Relaxed structures: Pnma GdScO3(110) on R-3m Sr3V2O8(0001)

1 cell of GdScO3(110) on 2 of Sr3V2O8(0001), with [001] along [1-210]; the film is strained by +2.3% and −1.1% in the plane and −0.2% along its normal. The learned potential PET-MAD placed the film on the substrate, for up to three pairs of terminations. DFT then relaxed up to 6 Å on each side of the interface, with the rest of the substrate held and the rest of the film rigid, and the same atoms of each slab alone.

The interface (16 Gd, 96 O, 16 Sc, 18 Sr and 12 V atoms), relaxed in r2SCAN+rVV10:
158
Lattice="5.5787 0 0 0 9.6626 0 0 0 51.2" pbc="T T F"
Sr 5.482 0.011 6.578
Sr 2.693 4.842 6.578
O 2.416 0.122 6.819
O 5.205 4.954 6.819
O 4.235 2.178 7.007
O 1.445 7.01 7.007
O 1.511 2.726 7.207
O 4.301 7.558 7.207
V 2.739 1.606 7.59
V 5.528 6.438 7.59
O 2.981 4.674 8.857
O 0.191 9.505 8.857
Sr 5.414 3.414 8.995
Sr 2.624 8.245 8.995
O 2.885 1.289 9.263
O 0.095 6.12 9.263
V 5.573 0.002 10.536
V 2.783 4.833 10.536
O 5.508 1.635 11.031
O 2.719 6.466 11.031
O 1.397 3.992 11.068
O 4.187 8.823 11.068
O 4.156 4.078 11.203
O 1.367 8.909 11.203
Sr 2.789 1.61 11.675
Sr 0 6.442 11.675
Sr 0 3.221 13.095
Sr 2.789 8.052 13.095
O 1.395 0.806 13.694
O 4.183 0.806 13.694
O 2.789 3.22 13.694
O 1.394 5.637 13.694
O 4.185 5.637 13.694
O 0 8.051 13.694
V 0 0 14.278
V 2.789 4.831 14.278
O 0 3.221 15.505
O 2.789 8.052 15.505
Sr 2.789 1.61 15.741
Sr 0 6.442 15.741
O 0 0 15.977
O 2.789 4.831 15.977
V 0 3.221 17.204
V 2.789 8.052 17.204
O 2.789 0.001 17.789
O 1.395 2.415 17.789
O 4.183 2.415 17.789
O 0 4.832 17.789
O 1.394 7.247 17.789
O 4.185 7.247 17.789
Sr 0 0 18.387
Sr 2.789 4.831 18.387
Sr 2.789 1.61 19.807
Sr 0 6.442 19.807
O 4.364 4.201 20.234
O 4.24 8.727 20.346
O 1.474 8.951 20.311
O 2.633 6.424 20.361
O 5.31 1.62 20.518
O 1.568 3.79 20.503
V 2.785 8.034 20.919
V 0 3.257 20.978
O 5.347 6.582 22.255
Sr 0.068 9.409 22.35
Sr 3.095 4.97 22.427
O 5.293 3.562 22.603
O 2.739 8.034 22.602
O 2.016 1.282 22.659
V 0.115 6.505 23.936
O 4.408 0.979 24.026
V 2.844 1.598 24.107
O 2.821 3.303 24.3
O 1.604 5.765 24.267
O 0.226 8.092 24.496
O 4.377 5.761 24.788
Sr 0.123 2.97 24.887
Sr 2.762 8.077 25.094
O 2.075 0.898 25.516
Gd 2.947 4.685 26.332
O 4.129 2.707 26.68
O 0.85 4.315 26.717
O 2.161 6.823 26.982
Sc 3.008 1.31 27.584
Sc 0.327 6.148 27.642
O 4.116 5.092 28.226
O 5.057 7.828 28.352
Gd 5.541 3.128 28.487
O 2.064 9.525 28.733
O 4.586 1.071 28.817
O 2.213 2.677 28.819
Gd 2.981 7.462 29.013
O 1.231 5.478 29.285
Sc 0.215 9.264 29.672
Sc 2.919 4.407 29.899
O 4.559 3.351 30.502
Gd 3.042 1.276 30.698
O 3.626 6.131 30.801
O 1.251 7.84 30.947
O 4.07 8.928 30.978
O 0.835 1 31.184
Gd 0.23 5.84 31.307
O 1.803 3.821 31.524
Sc 0.147 2.736 32.134
Sc 2.937 7.567 32.133
O 4.035 1.643 32.75
O 5.015 4.516 33.043
Gd 0.057 9.347 33.024
O 1.866 6.102 33.262
O 4.654 7.367 33.325
O 2.225 8.948 33.549
Gd 2.844 4.121 33.564
O 1.245 2.159 33.837
Sc 2.936 1.069 34.452
Sc 0.147 5.902 34.452
O 4.628 9.641 35.069
Gd 3.028 7.679 35.342
O 3.647 2.848 35.361
O 1.219 4.435 35.579
O 4.008 5.698 35.644
Gd 0.239 2.453 35.881
O 0.858 7.282 35.867
O 1.838 0.492 36.156
Sc 2.937 4.233 36.771
Sc 0.147 9.065 36.771
O 4.035 7.973 37.388
O 5.015 1.183 37.681
Gd 0.057 6.013 37.662
O 1.866 2.769 37.9
O 4.654 4.033 37.963
Gd 2.844 0.788 38.202
O 2.225 5.615 38.187
O 1.245 8.488 38.474
Sc 0.147 2.568 39.09
Sc 2.936 7.398 39.09
O 4.642 6.341 39.644
Gd 3.01 4.295 39.915
O 3.664 9.17 39.972
O 1.281 1.154 40.18
O 4.011 2.332 40.249
O 0.86 3.981 40.449
Gd 0.241 8.868 40.452
O 1.819 6.803 40.76
Sc 0.142 5.745 41.263
Sc 3.004 0.901 41.488
O 4.008 4.695 41.895
Gd 0.192 2.705 42.268
O 4.841 0.67 42.45
O 4.943 7.478 42.363
O 1.828 9.041 42.379
O 2.254 2.319 42.791
Gd 2.714 6.999 42.845
O 1.295 5.11 42.97
Sc 3.142 3.97 43.547
Sc 0.251 8.88 43.518
O 4.961 3.429 44.204
O 3.54 5.772 44.519
O 1.06 7.485 44.621
Gd 0.049 5.555 44.668

The strained slab of Pnma GdScO3(110) alone (16 Gd, 48 O and 16 Sc atoms), relaxed in r2SCAN+rVV10:
80
Lattice="5.5787 0 0 0 9.6626 0 0 0 32" pbc="T T F"
O 3.872 2.647 6.936
Gd 2.833 4.608 6.882
O 0.711 4.419 7.01
O 2.147 6.759 7.36
Sc 3.046 1.277 8.049
Sc 0.341 6.205 8.01
O 4.071 5.078 8.62
Gd 5.504 3.175 8.744
O 5.049 7.845 8.794
O 2.034 9.533 9.145
O 4.596 1.119 9.212
O 2.182 2.724 9.165
Gd 2.959 7.462 9.338
O 1.209 5.451 9.653
Sc 0.201 9.269 10.098
Sc 2.912 4.415 10.312
O 4.585 3.372 10.849
Gd 3.02 1.305 11.12
O 3.606 6.157 11.172
O 1.226 7.846 11.339
O 4.057 8.977 11.395
O 0.833 1.01 11.595
Gd 0.209 5.849 11.671
O 1.817 3.808 11.924
Sc 0.133 2.755 12.518
Sc 2.923 7.586 12.518
O 4.02 1.662 13.134
O 5 4.536 13.427
Gd 0.043 9.366 13.408
O 1.852 6.121 13.646
O 4.64 7.386 13.709
Gd 2.829 4.14 13.948
O 2.211 8.968 13.933
O 1.231 2.178 14.221
Sc 2.922 1.088 14.836
Sc 0.133 5.921 14.836
O 4.614 9.661 15.453
O 3.632 2.867 15.745
Gd 3.014 7.698 15.726
O 1.205 4.455 15.963
O 3.993 5.717 16.027
Gd 0.224 2.472 16.265
O 0.844 7.301 16.251
O 1.824 0.511 16.54
Sc 2.923 4.253 17.155
Sc 0.133 9.084 17.155
O 4.02 7.992 17.772
Gd 0.043 6.032 18.046
O 5 1.202 18.065
O 1.852 2.788 18.284
O 4.64 4.052 18.347
Gd 2.829 0.807 18.586
O 2.211 5.634 18.571
O 1.231 8.508 18.858
Sc 0.133 2.587 19.474
Sc 2.922 7.417 19.474
O 4.628 6.36 20.027
Gd 2.996 4.314 20.299
O 3.649 9.189 20.356
O 1.267 1.173 20.564
O 3.997 2.351 20.633
O 0.845 4 20.833
Gd 0.227 8.887 20.836
O 1.805 6.822 21.144
Sc 0.128 5.764 21.647
Sc 2.99 0.92 21.872
O 3.994 4.714 22.279
Gd 0.177 2.724 22.652
O 4.928 7.497 22.747
O 4.827 0.689 22.834
O 1.813 9.06 22.763
O 2.24 2.338 23.175
Gd 2.699 7.018 23.229
O 1.281 5.129 23.354
Sc 3.128 3.99 23.93
Sc 0.236 8.899 23.902
O 4.947 3.448 24.588
O 3.526 5.791 24.903
O 1.046 7.505 25.005
Gd 0.034 5.574 25.052

The interface (16 Gd, 96 O, 16 Sc, 18 Sr and 12 V atoms), relaxed in r2SCAN+rVV10:
158
Lattice="5.5787 0 0 0 9.6626 0 0 0 51.2" pbc="T T F"
Sr 5.482 0.011 6.501
Sr 2.693 4.842 6.501
O 2.416 0.122 6.743
O 5.205 4.954 6.743
O 4.235 2.178 6.93
O 1.445 7.01 6.93
O 1.511 2.726 7.13
O 4.301 7.558 7.13
V 2.739 1.606 7.513
V 5.528 6.438 7.513
O 2.981 4.674 8.781
O 0.191 9.505 8.781
Sr 5.414 3.414 8.918
Sr 2.624 8.245 8.918
O 2.885 1.289 9.187
O 0.095 6.12 9.187
V 5.573 0.002 10.459
V 2.783 4.833 10.459
O 5.508 1.635 10.954
O 1.397 3.992 10.991
O 2.719 6.466 10.954
O 4.187 8.823 10.991
O 4.156 4.078 11.126
O 1.367 8.909 11.126
Sr 2.789 1.61 11.599
Sr 0 6.442 11.599
Sr 0 3.221 13.019
Sr 2.789 8.052 13.019
O 1.395 0.806 13.617
O 4.183 0.806 13.617
O 2.789 3.22 13.617
O 1.394 5.637 13.617
O 4.185 5.637 13.617
O 0 8.051 13.617
V 0 0 14.202
V 2.789 4.831 14.202
O 0 3.221 15.429
O 2.789 8.052 15.429
Sr 2.789 1.61 15.665
Sr 0 6.442 15.665
O 0 0 15.9
O 2.789 4.831 15.9
V 0 3.221 17.127
V 2.789 8.052 17.127
O 2.789 0.001 17.712
O 1.395 2.415 17.712
O 4.183 2.415 17.712
O 0 4.832 17.712
O 1.394 7.247 17.712
O 4.185 7.247 17.712
Sr 0 0 18.31
Sr 2.789 4.831 18.31
Sr 2.789 1.61 19.731
Sr 0 6.442 19.731
O 1.498 3.839 20.203
O 4.129 8.76 20.182
O 4.346 4.193 20.307
O 2.585 6.409 20.309
O 1.353 8.919 20.32
O 5.442 1.577 20.431
V 2.723 8.035 20.825
V 0.061 3.222 20.903
Sr 2.805 4.773 22.236
O 3.031 2.242 22.251
O 5.49 6.716 22.3
Sr 5.331 9.344 22.314
O 2.881 8.126 22.492
O 0.26 3.424 22.557
V 2.72 1.65 23.81
O 1.292 0.762 23.864
V 5.57 6.179 23.932
O 4.001 0.638 24.227
O 1.559 5.519 24.202
O 4.268 5.126 24.282
Sr 2.49 8.332 24.898
Sr 5.488 2.818 24.98
O 5.549 7.524 25.001
O 2.642 2.823 25.142
Gd 2.489 4.918 26.268
O 0.29 4.773 26.523
O 3.301 6.911 26.587
O 2.12 9.644 26.857
O 4.918 2.072 27.208
Sc 5.217 6.621 27.185
Sc 3.002 1.672 27.356
O 2.276 3.474 28.09
Gd 2.644 8.243 28.417
O 1.391 6.277 28.534
O 4.908 8.168 28.544
Gd 0.047 3.624 28.566
O 4.345 5.456 28.654
O 3.361 0.831 29.133
Sc 5.261 0.204 29.63
Sc 2.661 4.983 29.631
O 0.455 1.973 30.327
O 1.366 8.763 30.274
Gd 5.483 6.773 30.413
O 0.872 4.703 30.775
O 3.567 3.582 30.851
O 3.235 6.461 30.95
Gd 2.569 1.56 31.058
O 4.266 9.182 31.276
Sc 5.328 3.306 31.899
Sc 2.538 8.137 31.9
O 0.847 7.045 32.516
O 1.827 0.255 32.809
Gd 2.448 5.086 32.79
O 4.257 1.841 33.028
O 1.466 3.105 33.091
O 4.617 4.687 33.315
Gd 5.235 9.523 33.33
O 3.636 7.561 33.603
Sc 2.539 1.64 34.218
Sc 5.327 6.47 34.218
O 1.441 5.38 34.835
Gd 5.419 3.418 35.108
O 0.459 8.249 35.127
O 3.61 0.174 35.345
O 0.82 1.437 35.41
O 3.249 3.021 35.633
Gd 2.63 7.855 35.647
O 4.229 5.893 35.922
Sc 2.538 4.804 36.537
Sc 5.328 9.635 36.537
O 0.847 3.711 37.154
Gd 2.448 1.752 37.428
O 1.827 6.585 37.447
O 4.257 8.17 37.666
O 1.466 9.434 37.729
O 4.617 1.354 37.953
Gd 5.235 6.189 37.968
O 3.636 4.227 38.24
Sc 5.327 3.137 38.856
Sc 2.539 7.97 38.856
O 1.473 2.049 39.459
Gd 5.45 0.135 39.707
O 0.438 4.916 39.728
O 3.595 6.488 39.85
O 0.796 7.774 40.062
Gd 2.595 4.498 40.25
O 3.312 9.334 40.362
O 4.27 2.533 40.497
Sc 5.212 6.31 41.063
Sc 2.671 1.463 41.245
O 0.906 0.362 41.801
O 1.89 3.203 41.983
Gd 2.205 8.001 42.128
O 4.158 4.885 42.178
O 1.362 6.003 42.224
Gd 5.327 3.013 42.476
O 4.352 7.684 42.531
O 3.957 1.283 42.974
Sc 5.198 9.376 43.19
Sc 2.353 4.689 43.482
O 0.936 8.196 44.004
Gd 5.222 6.193 44.147
O 0.534 4.208 44.187
O 3.28 5.796 44.743

The strained slab of Pnma GdScO3(110) alone (16 Gd, 48 O and 16 Sc atoms), relaxed in r2SCAN+rVV10:
80
Lattice="5.5787 0 0 0 9.6626 0 0 0 32" pbc="T T F"
O 0.454 5.411 6.65
O 3.331 7.095 7.138
Gd 2.469 5.076 7.166
O 3.759 3.076 7.314
Sc 5.146 6.606 7.859
Sc 2.444 1.908 8.133
O 1.158 0.385 8.399
O 1.633 3.578 8.85
Gd 2.542 8.288 8.887
O 4.135 5.312 9.118
Gd 5.026 3.302 9.226
O 1.357 6.392 9.157
O 4.714 8.108 9.33
O 3.703 1.263 9.536
Sc 5.462 0.178 10.099
Sc 2.425 4.984 10.286
O 1.461 8.77 10.885
O 0.493 1.949 11.033
Gd 5.387 6.809 11.105
O 3.6 3.546 11.312
O 0.802 4.779 11.49
O 3.201 6.404 11.596
Gd 2.658 1.496 11.65
O 4.249 9.216 11.876
Sc 5.332 3.316 12.52
Sc 2.542 8.148 12.52
O 0.851 7.056 13.136
O 1.831 0.266 13.429
Gd 2.452 5.096 13.41
O 4.261 1.852 13.648
O 1.471 3.116 13.711
O 4.621 4.698 13.935
Gd 5.239 9.533 13.95
O 3.64 7.571 14.223
Sc 2.543 1.651 14.838
Sc 5.332 6.481 14.838
O 1.445 5.391 15.455
Gd 5.424 3.429 15.728
O 0.463 8.26 15.747
O 3.615 0.185 15.965
O 0.825 1.448 16.029
O 3.253 3.032 16.253
Gd 2.634 7.865 16.267
O 4.234 5.904 16.542
Sc 2.542 4.815 17.157
Sc 5.332 9.646 17.157
O 0.851 3.722 17.774
Gd 2.452 1.763 18.048
O 1.831 6.595 18.067
O 4.261 8.181 18.286
O 1.471 9.445 18.349
O 4.621 1.365 18.573
Gd 5.239 6.2 18.588
O 3.64 4.238 18.86
Sc 5.332 3.147 19.476
Sc 2.543 7.98 19.476
O 1.477 2.059 20.079
Gd 5.454 0.146 20.327
O 0.442 4.926 20.348
O 3.599 6.498 20.47
O 0.8 7.784 20.682
Gd 2.599 4.509 20.87
O 3.317 9.344 20.982
O 4.274 2.544 21.117
Sc 5.216 6.321 21.683
Sc 2.675 1.474 21.866
O 0.911 0.372 22.421
O 1.894 3.214 22.603
Gd 2.21 8.012 22.748
O 4.162 4.895 22.798
O 1.366 6.014 22.844
Gd 5.331 3.024 23.096
O 4.356 7.695 23.151
O 3.961 1.293 23.594
Sc 5.202 9.386 23.81
Sc 2.357 4.7 24.102
O 0.94 8.207 24.624
O 0.538 4.219 24.807
Gd 5.227 6.204 24.767
O 3.285 5.807 25.363
